Relaxed point defects in Ru2AlB2 (Cmmm)

Each is one defect in a periodic cell, named by the atoms that it adds and removes. Nearby atoms may have rearranged, and its site needn't be the most stable one. Unless it was free, the lattice is the bulk crystal's, which may come from another functional.

One Al vacancy (Al14B30Ru30), relaxed in r2SCAN:
74
Lattice="7.3295 -6.3712 0 14.659 0 0 5.8636 0 8.4361" pbc="T T T"
Ru 19.083 -4.568 0.003
Ru 7.348 -4.375 0.022
Ru 10.234 -4.387 0.023
Ru 2.905 -1.984 0.023
Ru 14.677 -1.996 0.022
Ru 11.754 -1.803 0.003
B 8.796 -5.532 1.407
B 14.729 -3.823 1.395
B 17.521 -3.823 1.418
B 5.894 -3.624 1.414
B 11.698 -3.624 1.399
B 4.368 -2.747 1.399
B 13.223 -2.747 1.414
B 7.399 -2.548 1.395
B 10.192 -2.548 1.418
B 16.125 -0.839 1.407
Al 4.157 0 1.405
Al 7.251 0 1.426
Al 10.341 0 1.387
Al 13.435 0 1.408
Ru 16.12 -4.692 2.825
Ru 13.167 -4.568 2.811
Ru 19.075 -4.64 2.819
Ru 7.357 -4.387 2.791
Ru 10.244 -4.375 2.791
Ru 14.686 -1.984 2.791
Ru 17.573 -1.996 2.791
Ru 5.837 -1.803 2.811
Ru 8.791 -1.679 2.825
Ru 11.745 -1.731 2.819
Al 16.137 0 3.829
Al 4.347 0 4.142
B 14.649 -3.787 4.23
B 17.601 -3.746 4.219
B 20.517 -3.651 4.227
B 8.799 -3.633 4.224
B 13.187 -2.721 4.227
B 16.129 -2.739 4.224
B 7.32 -2.584 4.23
B 10.271 -2.625 4.219
Al 13.291 0 4.162
B 11.725 -3.728 4.266
B 19.054 -2.644 4.266
Al 7.341 0 4.304
Al 10.291 0 4.291
Ru 10.252 -4.669 5.618
Ru 13.203 -4.669 5.632
Ru 16.128 -4.542 5.639
Ru 19.057 -4.509 5.625
Ru 21.985 -4.542 5.611
Ru 11.727 -1.862 5.625
Ru 8.799 -1.829 5.639
Ru 14.656 -1.829 5.611
Ru 5.874 -1.702 5.632
Ru 17.581 -1.702 5.618
Al 16.114 0 6.946
B 23.465 -3.787 7.019
B 11.73 -3.728 6.983
B 17.597 -3.651 7.023
B 20.513 -3.746 7.031
B 14.656 -3.633 7.025
B 10.268 -2.721 7.023
B 21.985 -2.739 7.025
B 13.184 -2.625 7.031
B 16.135 -2.584 7.019
B 19.06 -2.644 6.983
Al 13.164 0 6.959
Al 10.164 0 7.088
Al 19.108 0 7.107
Al 7.318 0 7.421
Ru 21.993 -4.692 8.424
Ru 19.039 -4.64 8.431
Ru 11.709 -1.731 8.431
Ru 14.664 -1.679 8.424
